Relaxed point defects in MoSe2 (R3m)

Each is one defect in a periodic cell, named by the atoms that it adds and removes. Nearby atoms may have rearranged, and its site needn't be the most stable one. Unless it was free, the lattice is the bulk crystal's, which may come from another functional.

One interstitial Pd atom (Mo32PdSe64), relaxed in r2SCAN+rVV10:
97
Lattice="-13.2329 0 0 -6.6165 -11.46 0 -6.6165 -3.82 13.0658" pbc="T T T"
Mo -19.848 -11.452 0.015
Mo -16.544 -11.453 0.015
Mo -13.25 -11.43 0.023
Mo -9.908 -11.429 0.023
Mo -14.886 -8.587 0.022
Mo -11.58 -8.586 0.019
Mo -8.274 -8.587 0.021
Mo -4.964 -8.59 0.014
Mo -16.53 -5.747 0.024
Mo -13.233 -5.723 0.02
Mo -9.927 -5.723 0.02
Mo -6.63 -5.748 0.023
Mo -14.856 -2.854 0.025
Mo -11.58 -2.86 0.023
Mo -8.302 -2.854 0.025
Se -6.598 -3.802 1.633
Se -3.327 -3.802 1.633
Se -4.962 -0.97 1.632
Se -16.545 -9.544 1.673
Se -13.234 -9.538 1.686
Se -9.925 -9.538 1.686
Se -6.615 -9.543 1.674
Se -14.883 -6.682 1.686
Se -11.579 -6.678 1.677
Se -8.276 -6.682 1.686
Se -4.963 -6.685 1.68
Se -13.228 -3.816 1.688
Se -9.931 -3.816 1.688
Se -11.579 -0.945 1.676
Se -8.276 -0.944 1.683
Se -1.649 -0.943 1.683
Se -19.848 -11.455 4.85
Se -16.542 -11.455 4.85
Se -13.236 -11.464 4.842
Se -9.922 -11.464 4.842
Se -18.195 -8.592 4.85
Se -14.901 -8.6 4.834
Se -11.579 -8.605 4.826
Se -8.256 -8.6 4.834
Se -16.549 -5.725 4.841
Se -13.245 -5.72 4.826
Se -9.912 -5.72 4.826
Se -6.608 -5.725 4.841
Se -14.893 -2.855 4.841
Se -8.265 -2.856 4.841
Se -11.578 -2.844 4.833
Se -4.962 -2.862 4.851
Mo -18.196 -10.501 6.509
Mo -14.885 -10.501 6.502
Mo -11.579 -10.517 6.49
Mo -8.273 -10.502 6.502
Mo -16.541 -7.633 6.502
Mo -13.238 -7.638 6.466
Mo -9.921 -7.638 6.465
Mo -6.618 -7.633 6.502
Mo -14.901 -4.763 6.489
Mo -11.579 -4.766 6.465
Mo -8.257 -4.763 6.49
Mo -4.963 -4.769 6.508
Mo -13.236 -1.907 6.501
Mo -9.923 -1.908 6.502
Mo -6.615 -1.907 6.508
Mo -3.311 -1.907 6.507
Se -11.579 -8.579 8.126
Se -13.223 -5.731 8.126
Se -9.935 -5.731 8.126
Se -19.851 -11.458 8.164
Se -16.54 -11.458 8.164
Se -13.232 -11.456 8.164
Se -9.924 -11.456 8.165
Se -18.195 -8.589 8.165
Se -14.881 -8.587 8.152
Se -8.277 -8.588 8.152
Se -16.54 -5.726 8.164
Se -6.618 -5.726 8.165
Se -14.887 -2.862 8.165
Se -11.579 -2.868 8.151
Se -8.271 -2.863 8.165
Se -4.962 -2.861 8.172
Pd -11.58 -6.691 10.072
Se -23.156 -13.364 11.425
Se -13.235 -13.364 11.424
Se -19.856 -13.347 11.423
Se -16.535 -13.346 11.422
Se -21.491 -10.513 11.424
Se -18.196 -10.498 11.427
Se -14.9 -10.514 11.424
Se -11.579 -10.502 11.429
Se -13.362 -7.705 11.409
Se -9.796 -7.704 11.408
Se -19.83 -7.635 11.424
Se -16.561 -7.635 11.424
Se -18.196 -4.769 11.425
Se -14.891 -4.766 11.427
Se -8.266 -4.766 11.427
Se -11.578 -4.626 11.406
Mo -11.58 -6.678 13.014

One interstitial Pd atom (Mo32PdSe64, charge +1, atomic moments summing to 0.9 μB), relaxed in r2SCAN+rVV10:
97
Lattice="-13.2329 0 0 -6.6165 -11.46 0 -6.6165 -3.82 13.0658" pbc="T T T"
Mo -16.537 -11.466 0.03
Mo -13.239 -11.466 0.03
Mo -18.197 -8.591 0.03
Mo -14.888 -8.597 0.016
Mo -11.579 -8.592 0.031
Mo -8.272 -8.6 0.045
Mo -16.548 -5.735 0.031
Mo -13.229 -5.735 0.031
Mo -9.926 -5.733 0.016
Mo -6.616 -5.734 0.016
Mo -11.582 -2.866 0.047
Mo -8.271 -2.866 0.016
Mo -4.961 -2.866 0.046
Mo -19.806 -11.437 0.109
Mo -9.969 -11.437 0.108
Mo -14.888 -2.917 0.109
Se -16.534 -9.549 1.678
Se -13.241 -9.549 1.679
Se -9.937 -9.515 1.726
Se -6.604 -9.515 1.726
Se -14.888 -6.697 1.679
Se -11.574 -6.685 1.684
Se -8.271 -6.676 1.68
Se -4.968 -6.685 1.684
Se -13.206 -3.853 1.727
Se -3.336 -3.853 1.727
Se -9.913 -3.83 1.68
Se -6.628 -3.83 1.68
Se -11.54 -0.966 1.726
Se -8.271 -0.964 1.684
Se -5.002 -0.966 1.726
Se -1.655 -0.958 1.75
Se -19.851 -11.463 4.833
Se -9.923 -11.462 4.834
Se -16.539 -11.447 4.822
Se -13.234 -11.447 4.822
Se -18.181 -8.603 4.821
Se -14.886 -8.597 4.836
Se -11.592 -8.603 4.822
Se -8.271 -8.61 4.818
Se -16.529 -5.74 4.821
Se -13.244 -5.74 4.823
Se -14.886 -2.864 4.833
Se -11.589 -2.86 4.819
Se -4.95 -2.859 4.818
Se -9.911 -5.724 4.86
Se -6.63 -5.723 4.859
Se -8.27 -2.881 4.861
Mo -16.566 -13.346 6.473
Mo -13.207 -13.345 6.473
Mo -18.193 -10.505 6.483
Mo -14.887 -10.504 6.492
Mo -11.581 -10.505 6.484
Mo -8.271 -10.507 6.489
Mo -19.839 -7.676 6.471
Mo -9.935 -7.676 6.473
Mo -16.538 -7.642 6.491
Mo -13.235 -7.643 6.492
Mo -18.16 -4.768 6.472
Mo -14.887 -4.779 6.483
Mo -11.613 -4.768 6.474
Mo -8.271 -4.777 6.548
Mo -13.234 -1.911 6.49
Mo -3.307 -1.911 6.49
Se -19.849 -11.462 8.148
Se -9.923 -11.462 8.149
Se -16.552 -11.444 8.149
Se -13.22 -11.443 8.149
Se -18.184 -8.616 8.147
Se -11.588 -8.617 8.149
Se -8.269 -8.601 8.139
Se -10.063 -5.813 8.132
Se -6.475 -5.813 8.13
Se -16.518 -5.731 8.148
Se -13.255 -5.73 8.149
Se -14.886 -2.866 8.149
Se -11.582 -2.864 8.141
Se -4.958 -2.865 8.14
Se -8.269 -2.705 8.132
Se -14.887 -8.597 8.155
Pd -8.268 -4.778 9.347
Se -23.162 -13.375 11.432
Se -19.845 -13.375 11.432
Se -21.504 -10.502 11.432
Se -18.2 -10.509 11.429
Se -14.888 -10.52 11.432
Se -11.575 -10.509 11.428
Se -16.553 -7.636 11.432
Se -13.222 -7.636 11.432
Se -14.887 -4.774 11.428
Se -16.543 -13.389 11.466
Se -13.233 -13.389 11.465
Se -19.865 -7.635 11.467
Se -9.91 -7.634 11.466
Se -18.21 -4.769 11.466
Se -11.566 -4.769 11.466
Se -8.271 -4.777 11.664
